Relaxed structures from a DFT study of the ligand transfer F* + SiHCl(CH3)2 → Cl* + SiHF(CH3)2, which hands Cl to the added Al atom (originally bonded to 5 F) on α-AlF3(01-12) with one added AlF3 unit

They can include metastable forms and reference structures, such as a clean host or a free molecule. Learned potentials proposed many of the starting structures, and made any amorphous part.

A slab (Al49C2ClF147H7Si), relaxed in r2SCAN+rVV10 with the first 56 atoms held:
207
Lattice="13.872 0 0 0.5614 13.8607 0 0 0 30" pbc="T T F"
F 6.68 0.451 6
F 13.616 0.451 6.001
F 3.353 3.916 6
F 10.285 3.914 6.001
F 6.958 7.379 6.001
F 13.898 7.383 6
F 3.633 10.847 6
F 10.57 10.849 6
F 1.965 0.369 7.363
F 8.901 0.369 7.363
F 3.991 1.794 7.396
F 10.927 1.794 7.397
F 5.574 3.834 7.363
F 12.509 3.834 7.362
F 0.663 5.26 7.395
F 7.6 5.259 7.396
F 2.246 7.3 7.363
F 9.181 7.299 7.362
F 4.272 8.725 7.396
F 11.207 8.725 7.395
F 5.854 10.765 7.363
F 12.791 10.765 7.363
F 0.944 12.19 7.396
F 7.88 12.19 7.396
Al 0.153 0.141 7.579
Al 7.089 0.141 7.579
Al 3.762 3.606 7.579
Al 10.697 3.606 7.58
Al 0.434 7.072 7.579
Al 7.37 7.071 7.579
Al 4.042 10.536 7.579
Al 10.978 10.537 7.579
Al 3.605 0.18 7.966
Al 10.541 0.18 7.967
Al 0.277 3.646 7.966
Al 7.214 3.645 7.967
Al 3.886 7.111 7.966
Al 10.822 7.111 7.965
Al 0.559 10.576 7.966
Al 7.494 10.576 7.966
F 6.93 1.913 8.076
F 13.866 1.913 8.076
F 2.002 3.298 8.083
F 8.938 3.297 8.086
F 3.603 5.378 8.076
F 10.539 5.378 8.075
F 5.611 6.763 8.085
F 12.546 6.763 8.082
F 7.211 8.843 8.075
F 14.147 8.843 8.077
F 2.283 10.227 8.084
F 9.219 10.228 8.083
F 3.883 12.308 8.076
F 10.819 12.308 8.077
F 5.891 13.693 8.084
F 12.827 13.693 8.084
F 11.037 3.354 9.428
F 0.811 6.843 9.404
F 7.743 6.802 9.426
F 4.401 10.263 9.445
F 11.354 10.275 9.426
F 8.046 13.734 9.422
F 4.091 3.341 9.454
F 1.081 13.784 9.461
F 3.291 0.61 9.605
F 10.25 0.606 9.624
F 13.883 4.016 9.611
F 6.952 4.064 9.625
F 3.56 7.526 9.612
F 10.496 7.539 9.611
F 7.181 10.997 9.615
F 14.131 10.957 9.626
F 5.477 0.587 10.839
F 12.407 0.619 10.938
F 7.653 2.01 10.906
F 4.262 5.456 10.869
F 11.199 5.495 10.896
F 5.723 7.511 10.868
F 12.651 7.59 10.885
F 7.876 8.938 10.89
F 2.408 10.97 10.942
F 9.343 11.005 10.877
F 4.563 12.378 10.866
F 11.503 12.419 10.891
F 9.074 4.092 10.986
F 0.946 8.935 10.962
Al 7.223 0.273 11.138
F 0.685 2.024 11.093
F 2.122 4.052 11.077
Al 0.531 7.215 11.125
Al 7.468 7.199 11.143
Al 11.093 10.683 11.143
Al 0.284 0.254 11.221
Al 3.905 3.718 11.207
Al 10.812 3.746 11.158
Al 4.161 10.647 11.192
Al 3.76 0.25 11.304
Al 0.37 3.777 11.347
Al 4.006 7.18 11.338
Al 10.938 7.231 11.344
Al 7.631 10.67 11.348
Al 10.691 0.289 11.367
Al 7.358 3.736 11.384
F 13.939 5.542 11.433
Al 0.687 10.665 11.381
F 12.508 3.373 11.513
F 3.514 2.001 11.637
F 10.404 2.05 11.634
F 5.636 3.35 11.558
F 7.081 5.499 11.628
F 2.244 6.853 11.59
F 9.186 6.888 11.613
F 3.768 8.939 11.623
F 10.674 8.991 11.614
F 5.888 10.331 11.618
F 12.799 10.338 11.623
F 7.386 12.436 11.619
F 14.297 12.403 11.583
F 2.583 13.77 11.591
F 9.496 13.804 11.622
F 6.891 0.745 12.881
F 3.839 4.179 12.94
F 10.692 4.21 12.943
F 14.087 7.494 12.92
F 7.14 7.651 12.887
F 3.889 11.081 12.949
F 10.793 11.16 12.887
F 13.883 0.498 12.974
F 4.4 6.88 13.045
F 4.799 13.759 12.987
F 11.075 0.014 13.089
F 7.692 3.49 13.131
F 0.382 3.93 13.111
F 11.311 6.969 13.065
F 1.027 10.414 13.118
F 8.049 10.389 13.064
F 2.197 0.647 14.238
F 4.33 2.041 14.307
F 2.331 7.477 14.325
F 4.517 8.992 14.343
F 9.066 0.647 14.404
F 11.241 2.174 14.398
F 9.272 7.599 14.393
F 11.446 9.099 14.399
F 6.025 11.026 14.356
F 8.161 12.544 14.393
Al 7.328 0.414 14.521
F 2.22 3.415 14.487
F 7.843 5.609 14.506
Al 7.53 7.344 14.543
Al 11.181 10.84 14.54
F 12.928 11.035 14.512
Al 10.92 3.889 14.631
Al 0.608 7.315 14.593
F 1.269 12.509 14.593
Al 3.92 0.333 14.713
Al 0.442 0.395 14.724
F 13.923 2.132 14.681
Al 3.977 3.781 14.695
F 5.726 4.057 14.652
Al 4.292 10.732 14.654
Al 10.846 0.42 14.913
Al 0.53 3.804 14.899
Al 4.103 7.27 14.851
Al 11.021 7.369 14.886
Al 7.756 10.792 14.882
Al 7.486 3.848 15.007
F 0.872 5.587 15.025
Al 0.83 10.778 14.969
F 5.68 0.07 15.121
F 9.294 3.526 15.119
F 12.623 4.133 15.14
F 3.742 5.498 15.094
F 10.69 5.575 15.097
F 5.904 6.999 15.117
F 12.814 7.035 15.089
F 7.417 8.997 15.143
F 2.605 10.431 15.103
F 9.553 10.499 15.113
F 4.124 12.479 15.107
F 12.611 0.084 15.163
F 7.195 2.028 15.189
F 0.513 8.953 15.167
F 11.048 12.482 15.152
F 1.076 0.818 16.403
F 3.508 0.842 16.377
F 3.59 3.262 16.412
F 3.733 7.709 16.423
H 4.722 10.4 16.38
F 10.51 0.889 16.478
F 10.748 7.779 16.478
F 7.461 11.256 16.461
F 1.041 3.371 16.58
F 7.339 4.227 16.619
F 0.547 11.086 16.586
Al 2.301 2.074 16.97
Si 4.683 10.41 17.926
H 2.236 10.569 18.041
H 6.143 12.384 18.005
H 4.421 12.833 18.139
H 2.788 8.886 18.179
Cl 6.089 9.012 18.406
C 5.182 12.108 18.436
C 3 9.914 18.467
F 2.348 1.998 18.597
H 5.263 12.143 19.525
H 2.951 9.996 19.556

A slab (Al49C2ClF147H7Si), relaxed in r2SCAN+rVV10 with the first 56 atoms held:
207
Lattice="13.872 0 0 0.5614 13.8607 0 0 0 30" pbc="T T F"
F 6.68 0.451 6
F 13.616 0.451 6.001
F 3.353 3.916 6
F 10.285 3.914 6.001
F 6.958 7.379 6.001
F 13.898 7.383 6
F 3.633 10.847 6
F 10.57 10.849 6
F 1.965 0.369 7.363
F 8.901 0.369 7.363
F 3.991 1.794 7.396
F 10.927 1.794 7.397
F 5.574 3.834 7.363
F 12.509 3.834 7.362
F 0.663 5.26 7.395
F 7.6 5.259 7.396
F 2.246 7.3 7.363
F 9.181 7.299 7.362
F 4.272 8.725 7.396
F 11.207 8.725 7.395
F 5.854 10.765 7.363
F 12.791 10.765 7.363
F 0.944 12.19 7.396
F 7.88 12.19 7.396
Al 0.153 0.141 7.579
Al 7.089 0.141 7.579
Al 3.762 3.606 7.579
Al 10.697 3.606 7.58
Al 0.434 7.072 7.579
Al 7.37 7.071 7.579
Al 4.042 10.536 7.579
Al 10.978 10.537 7.579
Al 3.605 0.18 7.966
Al 10.541 0.18 7.967
Al 0.277 3.646 7.966
Al 7.214 3.645 7.967
Al 3.886 7.111 7.966
Al 10.822 7.111 7.965
Al 0.559 10.576 7.966
Al 7.494 10.576 7.966
F 6.93 1.913 8.076
F 13.866 1.913 8.076
F 2.002 3.298 8.083
F 8.938 3.297 8.086
F 3.603 5.378 8.076
F 10.539 5.378 8.075
F 5.611 6.763 8.085
F 12.546 6.763 8.082
F 7.211 8.843 8.075
F 14.147 8.843 8.077
F 2.283 10.227 8.084
F 9.219 10.228 8.083
F 3.883 12.308 8.076
F 10.819 12.308 8.077
F 5.891 13.693 8.084
F 12.827 13.693 8.084
F 11.039 3.352 9.426
F 0.812 6.846 9.406
F 7.742 6.801 9.423
F 4.415 10.25 9.418
F 11.353 10.271 9.427
F 4.092 3.348 9.457
F 8.031 13.749 9.45
F 1.085 13.783 9.458
F 3.305 0.622 9.605
F 10.254 0.606 9.623
F 13.88 4.016 9.61
F 6.951 4.054 9.626
F 3.559 7.529 9.612
F 10.497 7.538 9.611
F 7.177 10.995 9.616
F 14.117 10.952 9.624
F 4.564 12.384 10.831
F 5.483 0.594 10.893
F 12.412 0.617 10.93
F 4.261 5.466 10.879
F 11.197 5.492 10.898
F 5.718 7.517 10.866
F 12.651 7.59 10.886
F 7.866 8.938 10.881
F 2.402 10.968 10.89
F 9.339 10.994 10.884
F 11.512 12.411 10.884
F 7.652 2.006 10.95
F 9.074 4.089 10.977
F 0.945 8.936 10.967
F 0.686 2.024 11.094
F 2.12 4.057 11.07
Al 0.53 7.215 11.128
Al 7.466 7.199 11.138
Al 4.155 10.655 11.132
Al 11.093 10.68 11.142
Al 0.286 0.255 11.219
Al 7.23 0.269 11.202
Al 3.903 3.723 11.21
Al 10.81 3.74 11.155
Al 3.764 0.256 11.307
Al 0.37 3.778 11.346
Al 4.004 7.188 11.342
Al 10.938 7.228 11.344
Al 7.624 10.667 11.349
Al 10.696 0.283 11.363
Al 7.357 3.735 11.384
F 13.938 5.543 11.431
Al 0.688 10.666 11.378
F 12.507 3.374 11.514
F 3.508 2.006 11.641
F 10.409 2.044 11.635
F 5.632 3.361 11.565
F 7.078 5.503 11.617
F 2.244 6.861 11.595
F 9.184 6.891 11.611
F 3.764 8.956 11.612
F 10.677 8.988 11.616
F 5.869 10.34 11.614
F 12.802 10.337 11.633
F 7.381 12.421 11.629
F 14.304 12.401 11.58
F 2.585 13.767 11.582
F 9.514 13.785 11.622
F 3.825 4.191 12.939
F 10.685 4.203 12.942
F 14.091 7.491 12.925
F 7.135 7.656 12.878
F 3.841 11.125 12.876
F 10.787 11.159 12.883
F 13.887 0.492 12.973
F 6.946 0.689 12.963
F 4.77 13.738 12.991
F 11.107 0.004 13.079
F 7.705 3.518 13.125
F 0.381 3.933 13.109
F 4.392 6.925 13.058
F 11.316 6.964 13.064
F 1.064 10.425 13.117
F 8.004 10.355 13.069
F 2.193 0.636 14.242
F 4.319 2.046 14.302
F 2.332 7.491 14.348
F 9.102 0.649 14.367
F 11.241 2.173 14.423
F 9.275 7.605 14.376
F 4.499 9.039 14.397
F 11.459 9.094 14.397
F 5.977 11 14.435
F 8.147 12.487 14.359
F 2.216 3.415 14.486
F 7.849 5.617 14.487
Al 7.533 7.345 14.529
Al 4.237 10.776 14.521
Al 11.186 10.832 14.531
F 12.934 11.037 14.483
Al 10.916 3.892 14.628
F 5.716 4.082 14.634
Al 0.607 7.319 14.601
F 1.273 12.507 14.599
Al 3.92 0.335 14.721
Al 0.442 0.397 14.728
Al 7.367 0.372 14.672
F 13.917 2.133 14.672
Al 3.972 3.784 14.694
Al 10.845 0.41 14.891
Al 0.529 3.805 14.897
Al 4.097 7.275 14.881
Al 11.02 7.369 14.883
Al 7.758 10.78 14.889
Al 7.477 3.858 14.979
F 0.869 5.589 15.02
Al 0.827 10.784 14.982
F 5.646 0.056 15.102
F 9.294 3.534 15.133
F 12.62 4.137 15.136
F 3.733 5.503 15.096
F 10.689 5.578 15.092
F 5.903 7.007 15.104
F 12.814 7.043 15.1
F 2.634 10.454 15.146
F 9.561 10.48 15.107
F 4.117 12.452 15.117
F 12.609 0.081 15.162
F 7.178 2.072 15.152
F 0.516 8.965 15.153
F 7.419 8.985 15.151
F 11.05 12.469 15.152
H 7.813 0.024 16.392
F 1.06 0.828 16.405
F 3.488 0.841 16.376
F 3.589 3.265 16.411
F 10.511 0.835 16.482
F 3.758 7.718 16.451
F 10.731 7.776 16.473
F 7.477 11.202 16.48
F 1.035 3.375 16.575
F 7.328 4.269 16.592
F 0.516 11.083 16.588
Al 2.298 2.075 16.976
Si 7.823 0.09 17.935
H 7.663 2.555 17.995
H 9.104 11.619 18.139
H 10.49 12.749 18.103
H 9.331 1.984 18.21
Cl 6.419 13.618 18.414
C 8.287 1.789 18.455
C 9.481 12.58 18.484
F 2.327 2.035 18.604
H 8.16 1.859 19.539
H 9.524 12.57 19.576

A slab (Al49C2ClF147H7Si), relaxed in r2SCAN+rVV10 with the first 56 atoms held:
207
Lattice="13.872 0 0 0.5614 13.8607 0 0 0 30" pbc="T T F"
F 6.68 0.451 6
F 13.616 0.451 6.001
F 3.353 3.916 6
F 10.285 3.914 6.001
F 6.958 7.379 6.001
F 13.898 7.383 6
F 3.633 10.847 6
F 10.57 10.849 6
F 1.965 0.369 7.363
F 8.901 0.369 7.363
F 3.991 1.794 7.396
F 10.927 1.794 7.397
F 5.574 3.834 7.363
F 12.509 3.834 7.362
F 0.663 5.26 7.395
F 7.6 5.259 7.396
F 2.246 7.3 7.363
F 9.181 7.299 7.362
F 4.272 8.725 7.396
F 11.207 8.725 7.395
F 5.854 10.765 7.363
F 12.791 10.765 7.363
F 0.944 12.19 7.396
F 7.88 12.19 7.396
Al 0.153 0.141 7.579
Al 7.089 0.141 7.579
Al 3.762 3.606 7.579
Al 10.697 3.606 7.58
Al 0.434 7.072 7.579
Al 7.37 7.071 7.579
Al 4.042 10.536 7.579
Al 10.978 10.537 7.579
Al 3.605 0.18 7.966
Al 10.541 0.18 7.967
Al 0.277 3.646 7.966
Al 7.214 3.645 7.967
Al 3.886 7.111 7.966
Al 10.822 7.111 7.965
Al 0.559 10.576 7.966
Al 7.494 10.576 7.966
F 6.93 1.913 8.076
F 13.866 1.913 8.076
F 2.002 3.298 8.083
F 8.938 3.297 8.086
F 3.603 5.378 8.076
F 10.539 5.378 8.075
F 5.611 6.763 8.085
F 12.546 6.763 8.082
F 7.211 8.843 8.075
F 14.147 8.843 8.077
F 2.283 10.227 8.084
F 9.219 10.228 8.083
F 3.883 12.308 8.076
F 10.819 12.308 8.077
F 5.891 13.693 8.084
F 12.827 13.693 8.084
F 11.037 3.354 9.427
F 0.811 6.845 9.405
F 7.744 6.8 9.424
F 4.402 10.264 9.445
F 11.353 10.275 9.426
F 8.045 13.734 9.422
F 4.091 3.342 9.454
F 1.081 13.785 9.461
F 3.292 0.611 9.605
F 10.249 0.606 9.623
F 13.882 4.016 9.61
F 6.952 4.063 9.625
F 3.559 7.526 9.612
F 10.497 7.539 9.611
F 7.18 10.998 9.615
F 14.131 10.956 9.626
F 5.477 0.586 10.841
F 12.406 0.619 10.936
F 7.652 2.008 10.908
F 4.263 5.457 10.87
F 11.198 5.494 10.896
F 5.722 7.508 10.864
F 12.652 7.591 10.889
F 7.876 8.938 10.886
F 2.409 10.971 10.941
F 9.341 11.003 10.874
F 4.563 12.378 10.868
F 11.501 12.418 10.89
F 9.074 4.091 10.984
F 0.945 8.935 10.964
Al 7.223 0.271 11.14
F 0.684 2.024 11.093
F 2.122 4.053 11.077
Al 0.532 7.215 11.128
Al 7.468 7.198 11.138
Al 11.091 10.682 11.143
Al 0.282 0.255 11.222
Al 3.905 3.719 11.207
Al 10.812 3.745 11.157
Al 4.16 10.648 11.193
Al 3.76 0.25 11.304
Al 0.37 3.778 11.347
Al 4.005 7.181 11.338
Al 10.939 7.23 11.344
Al 7.63 10.67 11.347
Al 10.69 0.288 11.367
Al 7.358 3.734 11.383
F 13.938 5.543 11.431
Al 0.687 10.666 11.382
F 12.507 3.373 11.513
F 3.514 2.002 11.636
F 10.403 2.049 11.634
F 5.635 3.35 11.557
F 7.082 5.499 11.627
F 2.245 6.853 11.592
F 9.186 6.888 11.611
F 3.769 8.939 11.622
F 10.672 8.99 11.614
F 5.889 10.33 11.618
F 12.797 10.339 11.622
F 7.386 12.434 11.622
F 14.296 12.404 11.581
F 2.582 13.771 11.591
F 9.495 13.803 11.621
F 6.891 0.737 12.886
F 3.84 4.18 12.94
F 10.689 4.21 12.941
F 14.095 7.488 12.927
F 7.135 7.656 12.876
F 10.78 11.158 12.884
F 13.88 0.501 12.974
F 4.393 6.886 13.048
F 3.893 11.08 12.951
F 4.798 13.762 12.988
F 11.074 0.011 13.088
F 7.691 3.483 13.13
F 0.381 3.932 13.111
F 11.316 6.969 13.064
F 1.035 10.415 13.114
F 8.044 10.392 13.068
F 2.195 0.654 14.237
F 4.33 2.044 14.305
F 4.515 8.995 14.349
F 9.062 0.643 14.396
F 11.24 2.173 14.393
F 2.332 7.486 14.363
F 9.274 7.6 14.369
F 11.445 9.1 14.408
F 6.024 11.025 14.367
F 8.152 12.541 14.438
Al 7.325 0.417 14.527
F 2.22 3.42 14.486
F 7.853 5.603 14.485
Al 7.537 7.335 14.524
Al 11.182 10.842 14.536
F 12.924 11.044 14.465
Al 10.92 3.887 14.628
Al 0.604 7.322 14.606
F 1.271 12.515 14.587
Al 3.915 0.337 14.713
Al 0.44 0.398 14.725
F 13.922 2.135 14.679
Al 3.977 3.783 14.696
F 5.728 4.057 14.655
Al 4.284 10.736 14.661
Al 10.845 0.419 14.911
Al 0.53 3.807 14.899
Al 4.107 7.271 14.857
Al 11.018 7.368 14.885
Al 7.754 10.781 14.884
Al 7.489 3.849 15.004
F 0.866 5.59 15.026
Al 0.821 10.786 14.97
F 5.676 0.077 15.125
F 9.295 3.522 15.119
F 12.621 4.133 15.14
F 3.744 5.499 15.095
F 10.687 5.574 15.092
F 5.915 6.988 15.104
F 12.808 7.039 15.1
F 7.418 8.98 15.143
F 2.597 10.439 15.104
F 9.552 10.5 15.113
F 4.122 12.484 15.105
F 12.608 0.088 15.165
F 7.197 2.03 15.198
F 0.499 8.962 15.16
F 11.046 12.481 15.154
F 1.074 0.825 16.403
F 3.506 0.848 16.377
F 3.59 3.266 16.412
F 3.801 7.7 16.444
H 4.729 10.414 16.381
F 10.495 0.893 16.472
F 10.711 7.77 16.473
F 7.454 11.182 16.485
F 1.04 3.376 16.579
F 7.347 4.25 16.612
F 0.476 11.105 16.566
Al 2.298 2.078 16.972
Si 4.768 10.438 17.927
H 6.929 9.311 18.033
H 6.15 12.459 18.022
H 5.576 8.138 18.052
H 4.413 12.863 18.091
C 5.931 9.101 18.418
C 5.181 12.164 18.422
Cl 2.847 10.033 18.47
F 2.351 2.012 18.599
H 5.983 9.057 19.509
H 5.22 12.215 19.513

A slab (Al49ClF146), relaxed in r2SCAN+rVV10 with the first 56 atoms held:
196
Lattice="13.872 0 0 0.5614 13.8607 0 0 0 30" pbc="T T F"
F 6.68 0.451 6
F 13.616 0.451 6.001
F 3.353 3.916 6
F 10.285 3.914 6.001
F 6.958 7.379 6.001
F 13.898 7.383 6
F 3.633 10.847 6
F 10.57 10.849 6
F 1.965 0.369 7.363
F 8.901 0.369 7.363
F 3.991 1.794 7.396
F 10.927 1.794 7.397
F 5.574 3.834 7.363
F 12.509 3.834 7.362
F 0.663 5.26 7.395
F 7.6 5.259 7.396
F 2.246 7.3 7.363
F 9.181 7.299 7.362
F 4.272 8.725 7.396
F 11.207 8.725 7.395
F 5.854 10.765 7.363
F 12.791 10.765 7.363
F 0.944 12.19 7.396
F 7.88 12.19 7.396
Al 0.153 0.141 7.579
Al 7.089 0.141 7.579
Al 3.762 3.606 7.579
Al 10.697 3.606 7.58
Al 0.434 7.072 7.579
Al 7.37 7.071 7.579
Al 4.042 10.536 7.579
Al 10.978 10.537 7.579
Al 3.605 0.18 7.966
Al 10.541 0.18 7.967
Al 0.277 3.646 7.966
Al 7.214 3.645 7.967
Al 3.886 7.111 7.966
Al 10.822 7.111 7.965
Al 0.559 10.576 7.966
Al 7.494 10.576 7.966
F 6.93 1.913 8.076
F 13.866 1.913 8.076
F 2.002 3.298 8.083
F 8.938 3.297 8.086
F 3.603 5.378 8.076
F 10.539 5.378 8.075
F 5.611 6.763 8.085
F 12.546 6.763 8.082
F 7.211 8.843 8.075
F 14.147 8.843 8.077
F 2.283 10.227 8.084
F 9.219 10.228 8.083
F 3.883 12.308 8.076
F 10.819 12.308 8.077
F 5.891 13.693 8.084
F 12.827 13.693 8.084
F 11.049 3.35 9.424
F 0.81 6.831 9.411
F 7.741 6.805 9.427
F 4.419 10.246 9.416
F 11.353 10.277 9.43
F 8.047 13.732 9.421
F 4.105 3.348 9.459
F 1.079 13.771 9.46
F 3.291 0.62 9.6
F 10.257 0.604 9.625
F 6.932 4.061 9.624
F 13.856 4.052 9.603
F 3.565 7.517 9.617
F 10.497 7.541 9.611
F 7.183 10.996 9.617
F 14.12 10.971 9.623
F 5.481 0.589 10.84
F 4.568 12.382 10.821
F 12.413 0.616 10.949
F 7.642 2.011 10.9
F 9.067 4.084 10.944
F 4.264 5.46 10.911
F 11.198 5.495 10.886
F 5.722 7.513 10.876
F 12.655 7.575 10.875
F 0.947 8.943 10.935
F 7.871 8.941 10.893
F 2.409 10.973 10.885
F 9.344 10.999 10.888
F 11.507 12.418 10.894
F 0.68 2.021 11.013
F 2.127 4.054 11.004
Al 7.228 0.273 11.139
Al 10.807 3.747 11.147
Al 0.533 7.218 11.129
Al 7.471 7.199 11.146
Al 4.16 10.652 11.13
Al 11.098 10.682 11.149
Al 0.292 0.263 11.224
Al 3.895 3.718 11.218
Al 3.765 0.251 11.294
Al 0.382 3.77 11.321
Al 10.943 7.227 11.345
Al 10.697 0.288 11.371
Al 7.354 3.736 11.378
Al 4.007 7.186 11.353
Al 0.694 10.672 11.374
Al 7.631 10.672 11.355
F 12.509 3.402 11.54
F 13.967 5.54 11.501
F 3.512 1.996 11.635
F 10.41 2.05 11.627
F 5.626 3.368 11.589
F 7.088 5.501 11.625
F 2.246 6.872 11.604
F 9.19 6.891 11.612
F 3.772 8.956 11.613
F 10.686 8.988 11.617
F 5.876 10.346 11.613
F 12.809 10.342 11.629
F 7.386 12.437 11.618
F 14.312 12.413 11.605
F 2.592 13.767 11.586
F 9.502 13.805 11.619
F 6.911 0.736 12.882
F 10.615 4.219 12.914
F 14.088 7.576 12.904
F 7.141 7.655 12.885
F 3.852 11.12 12.87
F 10.794 11.159 12.889
F 0.054 0.566 12.98
F 3.749 4.142 12.964
F 4.807 13.733 12.973
F 11.085 0.018 13.092
F 7.707 3.485 13.116
F 0.525 3.77 13.063
F 4.389 6.914 13.07
F 11.328 6.963 13.064
F 1.079 10.425 13.107
F 8.016 10.39 13.078
F 2.231 0.642 14.242
F 4.339 2.025 14.299
F 9.082 0.635 14.422
F 11.233 2.184 14.397
F 2.345 7.529 14.366
F 9.282 7.601 14.369
F 4.519 9.03 14.405
F 11.463 9.102 14.402
F 5.995 10.996 14.419
F 8.169 12.526 14.4
Al 7.348 0.403 14.524
F 7.848 5.605 14.484
Al 7.543 7.338 14.538
Al 4.255 10.76 14.514
Al 11.199 10.843 14.542
F 12.948 11.049 14.465
Al 10.886 3.901 14.592
F 5.721 4.055 14.6
Al 0.609 7.363 14.571
F 1.3 12.528 14.565
Al 3.95 0.314 14.703
Al 0.48 0.419 14.747
F 2.218 3.384 14.656
Al 3.979 3.758 14.73
F 13.923 2.146 14.787
F 0.874 5.615 14.8
Al 10.873 0.421 14.923
Al 0.512 3.839 14.866
F 12.61 4.203 14.907
Al 4.105 7.263 14.897
Al 11.027 7.37 14.889
Al 7.768 10.781 14.914
Al 7.474 3.846 14.99
Al 0.841 10.809 14.97
F 5.701 0.043 15.091
F 9.278 3.525 15.12
F 3.744 5.483 15.115
F 10.67 5.579 15.099
F 5.913 6.998 15.107
F 12.829 7.061 15.105
F 2.647 10.459 15.135
F 9.568 10.498 15.11
F 4.146 12.441 15.093
F 12.643 0.085 15.155
F 7.191 2.024 15.175
F 0.516 8.997 15.154
F 7.433 8.983 15.154
F 11.074 12.481 15.158
F 1.177 0.812 16.424
F 3.607 0.755 16.385
F 10.546 0.889 16.486
F 3.702 3.182 16.459
F 3.779 7.704 16.467
F 10.728 7.782 16.472
F 7.462 11.23 16.485
F 7.296 4.242 16.593
F 0.537 11.137 16.569
Al 2.464 1.961 17.093
Cl 0.844 3.676 17.109
F 2.633 1.761 18.7
